Relaxed structures: Pnma SrIn2O4(101) on P63mc ZnO(10-10)

1 cell of SrIn2O4(101) on 3 of ZnO(10-10), with [010] along [1-210]; the film is strained by +3.1% and −1.3% in the plane and −0.6% along its normal. The learned potential PET-MAD placed the film on the substrate, for up to three pairs of terminations. DFT then relaxed up to 6 Å on each side of the interface, with the rest of the substrate held and the rest of the film rigid, and the same atoms of each slab alone.

The interface (24 In, 96 O, 12 Sr and 48 Zn atoms), relaxed in r2SCAN+rVV10:
180
Lattice="3.232 0 0 0 15.6056 0 0 0 57.6" pbc="T T F"
O 1.613 3.217 6.591
O 1.613 8.418 6.591
O 1.613 13.62 6.591
Zn 1.609 5.027 6.915
Zn 1.609 10.229 6.915
Zn 1.609 15.431 6.915
Zn 3.229 2.608 7.393
Zn 3.229 7.809 7.393
Zn 3.229 13.011 7.393
O 3.225 0.644 7.52
O 3.225 5.846 7.52
O 3.225 11.047 7.52
O 3.231 3.235 9.349
O 3.231 8.436 9.349
O 3.231 13.638 9.349
Zn 3.231 5.194 9.422
Zn 3.231 10.396 9.422
Zn 3.231 15.598 9.422
O 1.615 0.644 10.299
Zn 1.615 2.624 10.267
O 1.615 5.846 10.299
Zn 1.615 7.826 10.267
O 1.615 11.048 10.299
Zn 1.615 13.028 10.267
Zn 1.616 0.002 12.153
O 1.616 3.228 12.153
Zn 1.616 5.204 12.153
O 1.616 8.43 12.153
Zn 1.616 10.406 12.153
O 1.616 13.632 12.153
O 0 0.627 13.086
Zn 0 2.603 13.086
O 0 5.829 13.086
Zn 0 7.805 13.086
O 0 11.031 13.086
Zn 0 13.007 13.086
Zn 0 0.002 14.952
O 0 3.228 14.952
Zn 0 5.204 14.952
O 0 8.43 14.952
Zn 0 10.406 14.952
O 0 13.632 14.952
O 1.616 0.627 15.885
Zn 1.616 2.603 15.885
O 1.616 5.829 15.885
Zn 1.616 7.805 15.885
O 1.616 11.031 15.885
Zn 1.616 13.007 15.885
Zn 1.616 0.002 17.751
O 1.616 3.228 17.751
Zn 1.616 5.204 17.751
O 1.616 8.43 17.751
Zn 1.616 10.406 17.751
O 1.616 13.632 17.751
O 0 0.627 18.684
Zn 0 2.603 18.684
O 0 5.829 18.684
Zn 0 7.805 18.684
O 0 11.031 18.684
Zn 0 13.007 18.684
Zn 0 0.002 20.55
O 0 3.228 20.55
Zn 0 5.204 20.55
O 0 8.43 20.55
Zn 0 10.406 20.55
O 0 13.632 20.55
O 1.616 0.627 21.483
Zn 1.616 2.603 21.483
O 1.616 5.829 21.483
Zn 1.616 7.805 21.483
O 1.616 11.031 21.483
Zn 1.616 13.007 21.483
Zn 1.648 10.345 23.348
O 1.733 13.691 23.285
Zn 1.588 0.043 23.357
O 1.584 3.269 23.35
Zn 1.583 5.272 23.382
O 1.578 8.38 23.36
Zn 0.114 12.942 24.1
O 3.203 0.725 24.282
Zn 3.2 2.706 24.264
O 3.199 5.793 24.348
Zn 3.193 7.776 24.337
O 0.03 11.001 24.256
O 0.353 13.702 25.873
Zn 3.132 15.573 26.085
O 3.172 3.222 26.243
O 3.103 8.465 26.162
Zn 0.077 10.408 26.189
Zn 3.158 5.312 26.331
Zn 1.977 13.036 26.738
Zn 1.559 2.408 26.836
O 1.692 11.147 27.041
O 1.51 0.522 27.111
Zn 1.481 7.821 27.127
O 1.544 5.889 27.154
O 2.625 13.581 28.548
O 1.2 8.747 28.88
In 1.114 15.056 29.064
Sr 1.006 11.707 29.337
O 2.758 0.633 29.871
In 2.797 8.211 30.101
O 2.753 6.114 30.602
In 1.132 4.812 31.01
O 1.079 13.972 30.97
O 2.676 11.178 31.184
O 2.741 3.389 31.455
Sr 1.136 1.277 31.587
O 1.122 8.456 31.622
In 2.697 13.472 32.19
In 1.088 10.46 32.534
O 1.118 5.185 33.138
Sr 2.725 7.185 33.105
O 2.716 15.442 33.299
O 1.088 12.528 33.397
In 2.731 3.8 33.742
O 2.71 9.927 33.839
O 1.111 2.42 34.087
In 1.102 0.258 34.728
O 1.103 7.643 34.904
Sr 2.718 12.232 35.318
O 2.719 4.663 35.772
In 2.718 8.955 35.752
O 1.102 14.117 36.007
O 2.718 0.883 36.124
In 1.103 6.045 36.381
O 1.101 10.338 36.358
Sr 1.101 2.768 36.815
O 2.718 7.355 37.227
In 2.719 14.745 37.403
O 2.718 12.592 37.984
O 1.103 5.081 38.336
In 1.103 11.199 38.384
O 2.718 2.402 38.716
O 1.102 15.163 38.848
O 2.719 9.813 39.031
Sr 1.102 7.82 39.113
In 2.719 4.471 39.61
In 1.102 1.499 39.955
O 1.102 11.764 40.532
Sr 2.719 13.758 40.451
O 2.719 6.417 40.713
O 1.102 3.569 40.848
O 2.718 0.891 41.23
In 2.718 10.38 41.179
O 1.103 8.988 41.581
In 1.102 6.835 42.16
O 1.103 14.221 42.336
Sr 2.718 3.204 42.75
O 2.719 11.24 43.204
In 2.718 15.532 43.184
O 1.102 5.089 43.439
O 2.718 7.461 43.556
O 1.101 1.309 43.79
In 1.103 12.622 43.813
Sr 1.101 9.345 44.247
O 2.718 13.932 44.659
In 2.719 5.716 44.835
O 2.718 3.563 45.416
In 1.102 2.228 45.814
O 1.104 11.772 45.786
O 2.719 9.086 46.085
O 1.103 6.128 46.247
O 2.719 0.799 46.451
Sr 1.102 14.393 46.454
In 2.72 11.09 47.038
In 1.104 8.177 47.336
O 1.102 2.634 48.125
Sr 2.719 4.905 48.139
O 2.718 13.187 48.077
O 1.104 10.28 48.261
O 2.72 7.46 48.413
In 2.718 1.24 48.54
O 1.102 15.533 49.102
In 1.101 13.415 49.496
O 1.104 5.554 49.929
Sr 2.72 10.191 50.392
In 2.719 6.941 50.484
O 1.105 11.97 50.791
O 1.103 8.271 51

The strained slab of Pnma SrIn2O4(101) alone (24 In, 48 O and 12 Sr atoms), relaxed in r2SCAN+rVV10:
84
Lattice="3.232 0 0 0 15.6056 0 0 0 35.84" pbc="T T F"
O 2.718 13.392 6.718
O 1.102 9.168 7.175
In 1.102 14.758 7.239
Sr 1.102 11.624 7.48
O 2.718 0.482 7.809
In 2.718 8.35 8.213
O 2.718 6.146 8.639
In 1.102 4.835 9.137
O 1.102 14.038 9.224
O 2.718 11.253 9.375
O 2.718 3.38 9.544
Sr 1.102 1.207 9.614
O 1.102 8.446 9.799
In 2.718 13.435 10.384
In 1.102 10.448 10.693
Sr 2.718 7.187 11.228
O 1.102 5.174 11.252
O 2.718 15.448 11.433
O 1.102 12.512 11.578
In 2.718 3.778 11.862
O 2.718 9.926 11.989
O 1.102 2.41 12.205
In 1.102 0.249 12.867
O 1.102 7.634 13.043
Sr 2.717 12.223 13.457
O 2.718 4.654 13.912
In 2.718 8.946 13.891
O 1.101 14.108 14.146
O 2.717 0.874 14.264
In 1.103 6.035 14.521
O 1.101 10.328 14.497
Sr 1.101 2.759 14.954
O 2.717 7.346 15.366
In 2.718 14.736 15.542
O 2.718 12.583 16.124
O 1.102 5.072 16.475
In 1.102 11.19 16.523
O 2.717 2.393 16.855
O 1.102 15.154 16.988
O 2.718 9.804 17.171
Sr 1.101 7.811 17.252
In 2.718 4.462 17.749
In 1.101 1.49 18.095
Sr 2.719 13.749 18.59
O 1.101 11.755 18.671
O 2.718 6.408 18.852
O 1.102 3.56 18.987
In 2.717 10.371 19.318
O 2.718 0.882 19.369
O 1.102 8.978 19.72
In 1.102 6.826 20.299
O 1.102 14.211 20.475
Sr 2.717 3.194 20.889
O 2.718 11.231 21.344
In 2.718 15.523 21.323
O 1.101 5.08 21.578
O 2.717 7.452 21.696
O 1.101 1.3 21.929
In 1.103 12.613 21.953
Sr 1.101 9.336 22.386
O 2.717 13.923 22.798
In 2.718 5.707 22.974
O 2.718 3.554 23.556
O 1.103 11.762 23.925
In 1.101 2.219 23.953
O 2.718 9.077 24.225
O 1.102 6.119 24.386
O 2.718 0.79 24.59
Sr 1.102 14.384 24.593
In 2.719 11.081 25.177
In 1.103 8.168 25.475
O 2.718 13.178 26.216
O 1.101 2.625 26.264
Sr 2.719 4.896 26.278
O 1.103 10.271 26.4
O 2.719 7.451 26.552
In 2.717 1.231 26.679
O 1.101 15.524 27.242
In 1.101 13.406 27.635
O 1.103 5.545 28.068
Sr 2.719 10.182 28.532
In 2.719 6.932 28.624
O 1.105 11.961 28.93
O 1.102 8.262 29.139
